Relaxed surfaces of TlTe5Zr4 (P-6m2)

Miller indices refer to the conventional cell with roughly a = 3.8 Å, c = 20.6 Å. A slab's termination, or an adsorbate's site, needn't be the most stable one. Unless it was free, the lattice is the bulk crystal's, which may come from another functional.

A (10-11) slab (20 Te, 4 Tl and 16 Zr atoms), relaxed in r2SCAN with the first 14 atoms held:
40
Lattice="3.8564 0 0 1.9282 20.869 0 0 0 28.136" pbc="T T F"
Te 1.928 9.633 12.017
Zr 3.856 3.741 12.19
Te 1.928 13.412 12.63
Zr 3.856 7.555 12.808
Te 1.928 17.162 13.238
Zr 3.856 11.354 13.424
Zr 3.856 15.169 14.043
Te 3.856 1.569 14.093
Te 3.856 5.319 14.701
Tl 3.856 19.622 14.765
Te 3.856 9.098 15.314
Zr 1.928 3.206 15.487
Te 3.856 12.878 15.927
Zr 1.928 7.021 16.105
Te 3.856 2.939 7.179
Tl 1.928 0.476 7.918
Te 3.856 6.512 8.049
Te 3.856 10.198 8.651
Zr 1.928 4.351 8.832
Te 3.856 13.903 9.277
Zr 1.928 8.123 9.567
Te 3.856 17.584 9.654
Zr 1.928 11.868 10.177
Te 1.928 2.162 10.712
Zr 1.928 15.698 10.733
Tl 1.928 19.76 11.154
Te 1.928 5.85 11.398
Te 3.857 16.666 16.515
Zr 1.928 10.818 16.804
Te 1.928 0.792 17.43
Zr 1.928 14.695 17.439
Te 1.928 4.728 17.989
Tl 1.928 18.859 18.014
Zr 3.856 2.661 18.237
Te 1.928 8.502 18.679
Zr 3.856 6.509 18.972
Zr 3.857 10.459 19.325
Te 1.928 12.492 19.413
Zr 3.857 14.425 20.145
Te 1.928 16.468 20.07

A (11-20) slab (30 Te, 6 Tl and 24 Zr atoms), relaxed in r2SCAN:
60
Lattice="6.6795 0 0 0 20.6 0 0 0 24.641" pbc="T T F"
Tl 2.207 0 7.109
Te 6.645 2.505 7.167
Te 6.645 18.095 7.167
Te 6.536 6.468 7.273
Te 6.505 10.3 7.278
Te 6.536 14.132 7.273
Zr 1.781 4.436 7.989
Zr 1.781 16.164 7.989
Zr 1.798 8.398 8.198
Zr 1.798 12.202 8.198
Tl 5.777 0 9.227
Te 3.459 2.555 9.288
Te 3.459 18.045 9.288
Zr 5.758 4.407 9.429
Te 3.471 6.379 9.419
Te 3.471 14.221 9.419
Zr 5.758 16.193 9.429
Zr 5.718 8.351 9.498
Te 3.504 10.3 9.477
Zr 5.718 12.249 9.498
Tl 2.339 0 11.266
Zr 2.277 4.405 11.31
Zr 2.277 16.196 11.31
Te 0.065 2.554 11.394
Te 0.071 6.358 11.406
Zr 2.288 8.329 11.364
Te 0.097 10.3 11.414
Zr 2.288 12.271 11.364
Te 0.071 14.242 11.406
Te 0.065 18.046 11.394
Te 3.405 2.554 13.247
Te 3.41 6.358 13.235
Te 3.437 10.3 13.227
Te 3.41 14.242 13.235
Te 3.405 18.046 13.247
Zr 5.617 4.405 13.331
Zr 5.628 8.329 13.277
Zr 5.628 12.271 13.277
Zr 5.617 16.196 13.331
Tl 5.679 0 13.375
Zr 2.378 8.351 15.143
Zr 2.378 12.249 15.143
Zr 2.418 4.407 15.212
Te 0.131 6.379 15.222
Te 0.164 10.3 15.164
Te 0.131 14.221 15.222
Zr 2.418 16.193 15.212
Tl 2.437 0 15.415
Te 0.119 2.555 15.353
Te 0.119 18.045 15.353
Zr 5.138 8.398 16.443
Zr 5.138 12.202 16.443
Zr 5.12 4.436 16.652
Zr 5.12 16.164 16.652
Te 3.197 6.468 17.368
Te 3.166 10.3 17.363
Te 3.197 14.132 17.368
Tl 5.547 0 17.532
Te 3.305 2.505 17.474
Te 3.305 18.095 17.474

A (11-22) slab (30 Te, 6 Tl and 24 Zr atoms), relaxed in r2SCAN:
60
Lattice="6.6795 0 0 0 20.9579 0 0 0 27.2834" pbc="T T F"
Te 6.541 2.839 6.94
Te 6.547 6.541 7.934
Zr 1.788 4.383 8.168
Tl 5.84 0.164 8.395
Te 6.497 10.274 8.721
Te 3.412 2.26 9.082
Zr 1.795 8.236 9.232
Te 6.518 13.996 9.489
Zr 5.733 4.061 9.584
Te 3.46 5.989 9.991
Zr 1.793 11.943 10.013
Te 6.622 17.837 10.117
Zr 5.711 7.908 10.49
Tl 2.38 20.25 10.518
Zr 1.781 15.811 10.607
Te 3.503 9.824 10.874
Te 0.056 1.805 11.12
Zr 5.714 11.722 11.298
Zr 2.264 3.656 11.431
Te 3.468 13.658 11.631
Te 0.063 5.552 11.923
Zr 5.748 15.583 12.025
Zr 2.28 7.497 12.3
Te 3.442 17.41 12.256
Tl 5.761 19.832 12.606
Te 0.095 9.422 12.759
Te 3.388 1.437 12.959
Zr 2.28 11.367 13.13
Zr 5.597 3.248 13.406
Te 0.065 13.29 13.573
Te 3.405 5.184 13.71
Zr 2.257 15.226 13.877
Zr 5.62 7.108 14.154
Te 0.048 17.037 14.325
Te 3.435 9.053 14.524
Tl 2.421 19.6 14.677
Te 0.102 1.064 15.027
Zr 5.62 10.977 14.983
Zr 2.408 2.891 15.258
Te 3.402 12.922 15.361
Te 0.128 4.816 15.652
Zr 5.604 14.818 15.852
Zr 2.374 6.753 15.985
Te 3.396 16.67 16.164
Te 0.163 8.65 16.409
Zr 5.121 2.664 16.676
Zr 2.371 10.566 16.794
Tl 5.72 19.182 16.765
Te 3.282 0.637 17.167
Zr 5.132 6.531 17.27
Te 0.12 12.485 17.292
Zr 2.393 14.413 17.699
Te 3.178 4.479 17.795
Zr 5.134 10.238 18.051
Te 0.072 16.215 18.201
Te 3.157 8.201 18.563
Tl 2.5 18.31 18.888
Zr 5.128 14.092 19.115
Te 3.208 11.933 19.349
Te 3.201 15.635 20.343

A (10-13) slab (20 Te, 4 Tl and 16 Zr atoms), relaxed in r2SCAN with the first 16 atoms held:
40
Lattice="3.8564 0 0 1.9282 22.9073 0 0 0 26.3532" pbc="T T F"
Te 3.856 9.263 11.004
Zr 1.928 7.045 11.164
Te 1.928 17.582 11.337
Zr 3.856 15.442 11.533
Te 1.928 4.359 12.333
Zr 3.856 2.109 12.477
Te 3.856 12.706 12.679
Zr 1.928 10.506 12.847
Tl 3.856 19.499 13.507
Te 1.928 22.389 13.675
Te 1.928 7.802 14.007
Zr 3.856 5.585 14.167
Te 3.856 16.122 14.34
Zr 1.928 13.981 14.537
Te 3.856 2.898 15.336
Zr 1.928 0.649 15.48
Te 3.856 18.151 7.289
Te 3.856 2.673 7.444
Tl 1.928 0.141 7.491
Te 1.928 10.655 7.826
Zr 3.856 8.565 8.377
Zr 1.928 16.78 8.698
Te 3.856 5.851 9.245
Zr 1.928 3.573 9.46
Te 1.928 14.087 9.586
Zr 3.856 11.861 9.856
Te 1.928 0.962 10.643
Tl 1.928 21.114 10.557
Te 1.928 11.3 15.598
Zr 3.856 9.121 15.968
Tl 1.928 17.712 16.488
Te 3.856 20.769 16.789
Zr 1.928 4.21 16.926
Te 3.856 6.317 17.126
Zr 3.856 12.611 17.244
Te 1.928 14.658 17.55
Zr 1.928 22.529 17.912
Zr 1.928 8.148 18.269
Te 1.928 1.693 18.424
Te 3.856 10.186 18.851

A (10-12) slab (20 Te, 4 Tl and 16 Zr atoms), relaxed in r2SCAN with the first 15 atoms held:
40
Lattice="3.8564 0 0 0 21.6559 0 0 0 27.3489" pbc="T T F"
Zr 1.928 11.285 11.505
Te 1.928 5.126 11.849
Te 0 17.053 12.205
Zr 0 2.918 12.303
Zr 1.928 14.961 12.697
Te 1.928 8.768 13.029
Zr 0 6.594 13.495
Te 0 0.482 13.854
Tl 1.928 19.252 14.088
Te 1.928 12.41 14.21
Zr 0 10.255 14.682
Te 0 4.096 15.025
Te 1.928 16.023 15.382
Zr 1.928 1.888 15.48
Zr 0 13.931 15.874
Te 0 2.845 7.246
Tl 1.928 0.315 7.624
Te 1.928 14.263 7.718
Te 0 6.24 8.65
Zr 0 12.381 8.665
Te 1.928 17.884 8.682
Zr 1.928 3.983 9.108
Zr 0 15.894 9.521
Te 0 9.774 9.756
Zr 1.928 7.596 10.385
Tl 0 19.86 10.462
Te 1.928 1.546 10.637
Te 0 13.468 11.18
Te 0 7.769 16.112
Zr 1.928 5.66 16.767
Te 1.928 20.889 17.065
Tl 0 17.973 17.231
Te 0 11.358 17.42
Zr 1.928 9.262 17.552
Zr 0 1.035 18.062
Te 1.928 3.103 18.344
Zr 1.928 13.182 18.515
Te 0 15.193 18.82
Zr 0 5.031 19.206
Te 1.928 7.134 19.496

A (21-33) slab (45 Te, 9 Tl and 36 Zr atoms), relaxed in r2SCAN with the first 37 atoms held:
90
Lattice="10.2031 0 0 0.7288 20.9452 0 0 0 27.7715" pbc="T T F"
Zr 8.746 15.519 11.581
Te 9.474 5.68 11.911
Zr 1.458 3.676 11.971
Zr 5.102 11.49 12.124
Te 2.915 13.439 12.054
Tl 8.746 19.956 12.397
Te 5.83 1.716 12.466
Te 9.474 9.446 12.604
Zr 1.458 7.477 12.67
Te 2.915 17.176 12.741
Zr 5.102 15.291 12.822
Zr 8.017 3.448 13.212
Te 5.83 5.452 13.153
Te 9.474 13.211 13.296
Zr 1.458 11.262 13.365
Tl 5.102 19.728 13.638
Te 2.186 1.487 13.708
Te 5.83 9.217 13.845
Zr 8.017 7.249 13.911
Te 9.474 16.947 13.983
Zr 1.458 15.063 14.064
Te 2.186 5.224 14.394
Zr 4.373 3.22 14.454
Te 5.83 12.983 14.537
Zr 8.017 11.034 14.607
Te 8.746 1.259 14.949
Tl 1.458 19.5 14.88
Te 2.186 8.989 15.087
Zr 4.373 7.021 15.153
Te 5.83 16.719 15.224
Zr 8.017 14.834 15.305
Te 8.746 4.995 15.636
Zr 0.729 2.992 15.695
Zr 4.373 10.805 15.848
Te 2.186 12.755 15.779
Tl 8.017 19.272 16.121
Te 5.102 1.031 16.191
Te 10.047 2.686 7.132
Te 9.969 6.457 7.919
Tl 8.695 0.201 8.432
Te 6.474 2.546 8.467
Zr 1.506 4.27 8.6
Te 9.913 10.195 8.57
Te 6.505 6.174 9.301
Te 9.985 13.928 9.286
Zr 8.728 4.119 9.506
Zr 1.436 8.115 9.53
Tl 5.981 20.813 9.778
Te 2.958 2.202 9.877
Te 6.437 9.953 9.963
Te 10.113 17.825 10.061
Zr 1.456 11.779 10.201
Zr 8.643 7.957 10.251
Zr 5.217 3.897 10.715
Te 2.96 5.887 10.662
Te 6.472 13.697 10.703
Zr 1.529 15.699 10.742
Zr 8.643 11.703 10.923
Tl 2.196 20.244 11.071
Te 9.469 1.901 11.216
Te 2.984 9.647 11.388
Te 6.497 17.419 11.381
Zr 5.223 7.705 11.454
Te 8.82 8.785 16.25
Zr 0.73 6.784 16.378
Zr 7.127 2.909 16.517
Te 2.194 16.581 16.471
Zr 4.358 14.631 16.595
Zr 6.965 6.745 16.928
Te 4.946 4.705 17.002
Te 8.835 12.62 17.015
Zr 0.734 10.594 17.074
Tl 4.379 18.92 17.386
Te 1.205 0.563 17.609
Zr 3.098 2.555 17.601
Zr 7.018 10.512 17.605
Te 8.763 16.399 17.746
Zr 0.797 14.437 17.834
Te 5.025 8.521 17.874
Zr 3.043 6.523 18.198
Te 1.041 4.452 18.37
Te 4.954 12.34 18.433
Zr 7.025 14.331 18.46
Zr 3.029 10.219 18.891
Tl 0.865 18.358 18.977
Te 0.926 8.26 19.074
Te 5.004 16.191 19.189
Te 1.033 12.061 19.754
Zr 3.102 14.142 19.815
Te 1.04 15.732 20.642

A (21-32) slab (45 Te, 9 Tl and 36 Zr atoms), relaxed in r2SCAN with the first 36 atoms held:
90
Lattice="10.2031 0 0 -2.9152 20.7542 0 0 0 27.0731" pbc="T T F"
Te 2.915 13.717 11.399
Tl -1.458 20.242 11.351
Zr 5.102 11.775 11.585
Te -0.729 5.963 11.721
Zr 1.458 3.966 11.9
Te 2.915 17.487 11.862
Zr 5.102 15.611 12.055
Te -0.729 9.763 12.187
Zr 1.458 7.802 12.37
Te 5.83 2.039 12.512
Tl 5.102 20.089 12.604
Te -0.729 13.563 12.652
Zr 1.458 11.621 12.838
Te 5.83 5.809 12.974
Te -0.729 17.334 13.114
Zr 8.017 3.813 13.153
Zr 1.458 15.457 13.308
Te 5.83 9.609 13.44
Zr 8.017 7.648 13.623
Te 2.186 1.885 13.765
Te 5.83 13.41 13.905
Tl 1.458 19.935 13.857
Zr 8.017 11.468 14.091
Te 2.186 5.656 14.227
Zr 4.373 3.659 14.406
Te 5.83 17.18 14.367
Zr 8.017 15.304 14.561
Te 2.186 9.456 14.692
Zr 4.373 7.495 14.876
Te 8.746 1.731 15.018
Tl -2.186 19.782 15.11
Te 2.186 13.256 15.158
Zr 4.373 11.314 15.344
Te 8.746 5.502 15.48
Te 2.186 17.027 15.62
Zr 0.729 3.505 15.659
Te -0.063 2.566 7.137
Tl 2.425 0.582 7.301
Te -0.253 6.462 7.676
Te -0.283 10.245 8.119
Te 6.482 2.589 8.455
Zr 1.472 4.387 8.606
Te -0.24 14.051 8.636
Tl 8.647 0.194 8.715
Te 6.507 6.303 9.079
Te -0.131 18.044 9.129
Zr 1.449 8.212 9.193
Zr 8.701 4.232 9.445
Te 6.437 10.111 9.518
Zr 1.444 11.94 9.651
Te 2.997 2.345 9.939
Zr 8.642 8.131 9.922
Te 6.462 13.889 10.033
Zr 1.456 15.946 9.968
Tl 2.327 20.595 9.978
Zr -1.566 11.913 10.38
Te 2.985 6.088 10.47
Te 6.465 17.668 10.487
Zr 5.256 4.105 10.632
Zr -1.519 15.798 10.849
Te 2.979 9.883 10.952
Zr 5.224 7.958 11.143
Te 9.47 2.141 11.273
Te 8.809 9.305 15.871
Zr 4.376 15.154 15.865
Zr 0.735 7.329 16.117
Zr 6.986 3.428 16.34
Te 5.031 1.384 16.417
Te -1.374 13.183 16.394
Tl 4.445 19.383 16.42
Zr 0.728 11.172 16.582
Zr 6.932 7.304 16.664
Te 4.894 5.269 16.907
Te -1.443 16.994 16.898
Zr 7.013 11.116 17.114
Zr 0.78 15.035 17.12
Te 5.022 9.157 17.52
Zr 3.031 3.086 17.604
Te 1.122 1.146 17.73
Te 4.945 12.995 17.84
Zr 7.042 14.972 17.756
Tl 0.718 19.237 17.927
Zr 3.038 7.193 17.959
Te 1.042 5.119 18.237
Zr 3.016 10.904 18.425
Te 5.022 16.86 18.382
Te 0.908 8.968 18.72
Zr 3.078 14.892 19.123
Te 1.026 12.8 19.19
Te 1.062 16.604 19.753
